Relaxed structures: R-3m Bi(0001) on Cmcm Zr3AlN(001)

9 cells of Bi(0001) on 8 of Zr3AlN(001), with [11-20] along [210]; the film is strained by −0.9% and −1.9% in the plane and +2.3% along its normal. The learned potential PET-MAD placed the film on the substrate, for up to three pairs of terminations. DFT then relaxed up to 6 Å on each side of the interface, with the rest of the substrate held and the rest of the film rigid, and the same atoms of each slab alone.

The interface (Al24Bi54N24Zr72), relaxed in r2SCAN+rVV10:
174
Lattice="6.7223 11.5269 0 -6.7223 11.5269 0 0 0 38.4" pbc="T T F"
Al -0.001 2.862 7.039
Al -1.681 8.626 7.039
Al 1.68 8.626 7.039
Al -3.362 14.389 7.039
Al -0.001 14.389 7.039
Al 3.361 14.389 7.039
Al -1.681 20.152 7.039
Al 1.68 20.152 7.039
Zr -1.684 5.264 7.251
Zr 1.677 5.264 7.251
Zr -3.365 11.027 7.251
Zr -0.004 11.027 7.251
Zr 3.358 11.028 7.251
Zr -1.684 16.791 7.251
Zr 1.677 16.791 7.251
Zr -0.003 22.554 7.251
Zr -3.364 7.241 8.982
Zr -0.002 7.241 8.982
Zr 3.359 7.241 8.982
Zr -5.044 13.004 8.982
Zr -1.683 13.005 8.982
Zr 1.678 13.005 8.982
Zr 5.039 13.005 8.982
Zr -0.002 18.768 8.982
N -1.683 5.746 9.386
N 1.678 5.746 9.386
N -3.364 11.509 9.386
N -0.003 11.509 9.386
N 3.358 11.509 9.386
N -1.683 17.273 9.386
N 1.678 17.273 9.386
N -0.003 23.036 9.386
Zr -0.002 4.288 9.744
Zr -5.044 10.052 9.744
Zr -1.683 10.052 9.744
Zr 1.678 10.052 9.744
Zr 5.04 10.052 9.744
Zr -3.363 15.815 9.744
Zr -0.002 15.815 9.744
Zr 3.359 15.815 9.744
Zr 0 0.529 11.593
Zr -1.681 6.293 11.593
Zr 1.68 6.293 11.593
Al -3.361 8.612 11.612
Al 0 8.612 11.612
Al 3.361 8.612 11.612
Zr -3.361 12.056 11.593
Zr 0 12.056 11.593
Zr 3.361 12.056 11.593
Al -5.042 14.375 11.612
Al -1.681 14.375 11.612
Al 1.68 14.375 11.612
Al 5.041 14.375 11.612
Zr -1.681 17.82 11.593
Zr 1.68 17.82 11.593
Al 0 20.139 11.612
Zr 0 4.301 13.454
Zr -5.042 10.064 13.454
Zr -1.681 10.064 13.454
Zr 1.681 10.064 13.454
Zr 5.042 10.064 13.454
Zr -3.361 15.828 13.454
Zr 0 15.828 13.454
Zr 3.361 15.828 13.454
N 0 0 13.836
N -1.681 5.763 13.836
N 1.681 5.763 13.836
N -3.361 11.527 13.836
N 0 11.527 13.836
N 3.361 11.527 13.836
N -1.681 17.29 13.836
N 1.681 17.29 13.836
Zr -3.356 7.227 14.248
Zr 0.003 7.226 14.229
Zr 3.359 7.23 14.229
Zr -5.041 12.971 14.223
Zr 1.681 12.985 14.24
Zr -0.008 18.75 14.242
Zr -1.69 12.989 14.259
Zr 5.052 12.99 14.258
Zr 0.006 10.891 16.018
Zr 3.358 10.879 16.004
Zr 0.026 22.466 16.043
Zr -1.636 5.243 16.084
Zr 1.682 5.342 16.128
Zr -3.372 10.949 16.057
Al -0.007 14.507 16.052
Al 3.363 14.511 16.055
Zr -1.723 16.783 16.092
Zr 1.675 16.761 16.061
Al 1.668 20.152 16.148
Al 0.113 2.932 16.161
Al 1.677 8.55 16.238
Al -1.663 8.606 16.194
Al -3.466 14.456 16.161
Al -1.682 20.111 16.204
Zr 1.685 12.922 17.705
Zr 5.008 12.938 17.747
Zr -1.645 12.935 17.75
Zr -3.385 7.153 17.974
Zr 0.033 18.673 18.06
N -3.343 11.499 18.233
N 0.031 11.504 18.192
N 3.358 11.501 18.168
Zr -5.051 12.929 18.228
N -0.009 23.003 18.165
N -1.71 5.71 18.304
N 1.666 5.783 18.309
Zr -0.042 7.2 18.31
Zr 3.388 7.21 18.336
N 1.687 17.208 18.319
N -1.652 17.258 18.312
Zr -4.983 10.09 18.75
Zr 1.705 10.17 18.712
Zr 5.06 10.184 18.714
Zr -0.015 15.798 18.706
Zr 3.373 15.822 18.718
Zr -0.015 4.344 18.797
Zr -1.652 10.204 18.787
Zr -3.365 15.883 18.784
Bi 1.699 14.029 20.43
Bi 5.359 13.584 20.547
Bi -1.924 13.835 20.543
Bi -3.253 8.201 20.758
Bi -0.082 20.037 20.839
Bi 1.684 3.052 21.13
Bi 0.157 8.932 21.061
Bi 3.435 9.062 21.117
Bi -5.572 11.467 21.479
Bi 0.076 5.921 21.593
Bi 3.358 6.037 21.575
Bi -0.352 16.721 21.679
Bi 3.812 16.491 21.763
Bi -2.542 10.896 21.864
Bi 1.713 12.103 22.71
Bi 1.765 18.133 23.346
Bi 4.145 13.915 23.38
Bi -0.603 14.071 23.374
Bi 1.764 15.454 25.399
Bi 1.759 7.647 25.547
Bi -4.958 11.493 25.528
Bi -0.482 3.815 25.555
Bi -2.697 7.647 25.561
Bi -0.465 11.47 25.564
Bi 3.979 11.453 25.594
Bi -2.724 15.335 25.558
Bi -0.502 19.169 25.561
Bi -0.48 1.235 27.203
Bi -2.72 5.077 27.203
Bi 1.761 5.078 27.203
Bi -4.961 8.92 27.203
Bi -0.48 8.92 27.203
Bi 4.002 8.92 27.203
Bi -2.721 12.762 27.203
Bi 1.761 12.762 27.203
Bi -0.48 16.604 27.203
Bi -0.481 6.345 29.784
Bi -2.722 10.187 29.784
Bi 1.76 10.187 29.784
Bi -4.963 14.029 29.784
Bi -0.481 14.029 29.784
Bi 4 14.029 29.784
Bi -2.722 17.872 29.784
Bi 1.76 17.872 29.784
Bi -0.481 21.714 29.784
Bi -0.481 3.772 31.42
Bi -2.721 7.614 31.42
Bi 1.76 7.614 31.42
Bi -4.962 11.457 31.42
Bi -0.481 11.457 31.42
Bi 4.001 11.457 31.42
Bi -2.721 15.299 31.42
Bi 1.76 15.299 31.42
Bi -0.481 19.141 31.42

The strained slab of R-3m Bi(0001) alone (Bi54), relaxed in r2SCAN+rVV10:
54
Lattice="6.7223 11.5269 0 -6.7223 11.5269 0 0 0 23.04" pbc="T T F"
Bi -0.469 1.31 6.5
Bi -2.709 5.152 6.5
Bi 1.772 5.153 6.5
Bi -4.95 8.995 6.499
Bi -0.469 8.996 6.499
Bi 4.013 8.995 6.499
Bi -2.709 12.837 6.499
Bi 1.772 12.837 6.499
Bi -0.469 16.68 6.5
Bi -0.468 6.425 8.141
Bi -2.709 10.266 8.141
Bi 1.773 10.266 8.141
Bi -4.95 14.108 8.141
Bi -0.469 14.109 8.141
Bi 4.012 14.108 8.141
Bi -2.709 17.951 8.142
Bi 1.772 17.951 8.141
Bi -0.469 21.793 8.141
Bi -0.467 3.828 10.688
Bi -2.708 7.671 10.689
Bi 1.774 7.671 10.689
Bi -4.948 11.513 10.689
Bi -0.467 11.513 10.689
Bi 4.015 11.513 10.689
Bi -2.708 15.355 10.689
Bi 1.774 15.355 10.689
Bi -0.467 19.198 10.689
Bi -0.467 1.258 12.322
Bi -2.707 5.1 12.322
Bi 1.774 5.1 12.322
Bi -4.948 8.942 12.322
Bi -0.467 8.943 12.322
Bi 4.015 8.943 12.322
Bi -2.707 12.785 12.322
Bi 1.774 12.785 12.322
Bi -0.467 16.627 12.322
Bi -0.468 6.367 14.903
Bi -2.709 10.21 14.903
Bi 1.773 10.21 14.903
Bi -4.949 14.052 14.903
Bi -0.468 14.052 14.903
Bi 4.014 14.052 14.903
Bi -2.709 17.894 14.903
Bi 1.773 17.894 14.903
Bi -0.468 21.737 14.903
Bi -0.468 3.795 16.539
Bi -2.708 7.637 16.539
Bi 1.773 7.637 16.539
Bi -4.949 11.479 16.539
Bi -0.468 11.479 16.539
Bi 4.014 11.479 16.539
Bi -2.708 15.322 16.539
Bi 1.773 15.322 16.539
Bi -0.468 19.164 16.539

The interface (Al24Bi54N24Zr72), relaxed in r2SCAN+rVV10:
174
Lattice="6.7223 11.5269 0 -6.7223 11.5269 0 0 0 38.4" pbc="T T F"
Zr -0.001 4.277 7.266
Zr -5.043 10.04 7.266
Zr -1.681 10.04 7.266
Zr 1.68 10.04 7.266
Zr 5.041 10.04 7.266
Zr -3.362 15.804 7.266
Zr -0.001 15.804 7.266
Zr 3.36 15.804 7.266
N -1.686 5.654 7.498
N 1.675 5.654 7.498
N -3.367 11.417 7.498
N -0.006 11.417 7.498
N 3.355 11.417 7.498
N -1.686 17.181 7.498
N 1.675 17.181 7.498
N -0.006 22.944 7.498
Zr -3.364 7.151 7.95
Zr -0.003 7.151 7.95
Zr 3.358 7.151 7.95
Zr -5.045 12.914 7.95
Zr -1.684 12.914 7.95
Zr 1.678 12.914 7.95
Zr 5.039 12.914 7.95
Zr -0.003 18.678 7.95
Al 0.002 2.875 9.768
Zr -1.68 5.211 9.825
Zr 1.681 5.211 9.825
Al -1.679 8.638 9.768
Al 1.682 8.638 9.768
Zr -3.36 10.974 9.825
Zr 0.001 10.974 9.825
Zr 3.362 10.974 9.825
Al -3.36 14.402 9.768
Al 0.002 14.402 9.768
Al 3.363 14.402 9.768
Zr -1.68 16.738 9.825
Zr 1.681 16.738 9.825
Al -1.679 20.165 9.768
Al 1.682 20.165 9.768
Zr 0.001 22.501 9.825
Zr -3.362 7.225 11.655
Zr -0.001 7.225 11.655
Zr 3.36 7.225 11.655
Zr -5.043 12.989 11.655
Zr -1.682 12.989 11.655
Zr 1.68 12.989 11.655
Zr 5.041 12.989 11.655
Zr -0.001 18.752 11.655
N 0 0 12.041
N -1.681 5.763 12.041
N 1.681 5.763 12.041
N -3.361 11.527 12.041
N 0 11.527 12.041
N 3.361 11.527 12.041
N -1.681 17.29 12.041
N 1.681 17.29 12.041
Zr 0 4.301 12.423
Zr -5.042 10.064 12.423
Zr -1.681 10.064 12.423
Zr 1.681 10.064 12.423
Zr 5.042 10.064 12.423
Zr -3.361 15.828 12.423
Zr 0 15.828 12.423
Zr 3.361 15.828 12.423
Zr -0.004 0.524 14.281
Zr -1.683 6.26 14.28
Zr 1.688 6.291 14.283
Al -3.362 8.589 14.271
Al 0.004 8.616 14.272
Al 3.36 8.631 14.299
Zr -3.362 12.041 14.259
Zr 3.36 12.048 14.304
Zr 0.002 12.051 14.281
Al -5.029 14.396 14.281
Al -1.696 14.397 14.28
Al 1.676 14.371 14.298
Al 5.044 14.371 14.299
Zr -1.69 17.818 14.283
Zr 1.68 17.788 14.28
Al -0.006 20.142 14.273
Zr -5.036 10.056 16.139
Zr -1.688 10.056 16.139
Zr 0.013 4.296 16.185
Zr 1.682 10.091 16.184
Zr 5.037 10.091 16.185
Zr -0.016 15.824 16.185
Zr 3.359 15.796 16.198
Zr -3.363 15.886 16.193
N -1.694 5.724 16.515
N 1.682 5.801 16.52
N -6.702 11.527 16.509
N -3.363 11.497 16.482
N -0.023 11.528 16.508
N -1.685 17.328 16.52
N 1.691 17.251 16.515
N 3.359 11.531 16.608
Zr -0.057 7.225 16.834
Zr -5.007 13.006 16.826
Zr -1.72 13.006 16.824
Zr 0.053 18.753 16.835
Zr -3.363 7.217 16.884
Zr 3.359 7.324 16.943
Zr 1.66 13.016 16.955
Zr 5.059 13.015 16.956
Zr 1.702 5.365 18.744
Zr -3.361 11.052 18.709
Zr -0.178 11.076 18.705
Zr -1.707 16.892 18.744
Zr 0.175 22.601 18.706
Al 0.295 2.91 18.794
Zr -1.648 5.272 18.755
Al -4.971 8.587 18.761
Al -1.752 8.585 18.759
Al 1.31 8.684 18.756
Zr 3.357 10.84 18.84
Al -3.362 14.401 18.784
Al -0.305 14.438 18.793
Al 3.361 14.477 18.784
Zr 1.644 16.795 18.755
Al -1.318 20.21 18.757
Bi 3.356 7.652 20.341
Bi 1.517 12.893 20.279
Bi 5.199 12.885 20.281
Bi -3.379 12.773 21.339
Bi 0.088 5.462 21.446
Bi -0.961 9.713 21.445
Bi -3.367 15.885 21.35
Bi -0.097 16.994 21.444
Bi 3.357 16.998 21.414
Bi 0.919 21.231 21.448
Bi 3.342 10.616 22.427
Bi -3.379 8.286 22.765
Bi -1.112 3.019 22.863
Bi 1.079 14.543 22.863
Bi 1.316 8.373 23.085
Bi -1.359 19.894 23.09
Bi -5.68 12.291 23.284
Bi -1.078 12.299 23.285
Bi 1.092 10.759 25.444
Bi 5.585 10.761 25.443
Bi 1.093 3.155 25.538
Bi -1.137 7.014 25.493
Bi 3.338 6.983 25.518
Bi -3.384 10.853 25.479
Bi -1.139 14.681 25.538
Bi 3.339 14.703 25.522
Bi 1.091 18.542 25.493
Bi 1.098 5.728 27.16
Bi -1.143 9.57 27.16
Bi 3.339 9.57 27.16
Bi -3.384 13.412 27.16
Bi 1.098 13.412 27.16
Bi 5.58 13.412 27.16
Bi -1.143 17.255 27.16
Bi 3.339 17.255 27.16
Bi 1.098 21.097 27.16
Bi -1.144 4.46 29.741
Bi -3.385 8.303 29.741
Bi 1.097 8.303 29.741
Bi -5.626 12.145 29.741
Bi -1.144 12.145 29.741
Bi 3.337 12.145 29.741
Bi -3.385 15.987 29.741
Bi 1.097 15.987 29.741
Bi -1.144 19.83 29.741
Bi 1.097 3.191 31.377
Bi -1.144 7.033 31.377
Bi 3.338 7.033 31.377
Bi -3.385 10.876 31.377
Bi 1.097 10.876 31.377
Bi 5.578 10.876 31.377
Bi -1.144 14.718 31.377
Bi 3.338 14.718 31.377
Bi 1.097 18.56 31.377
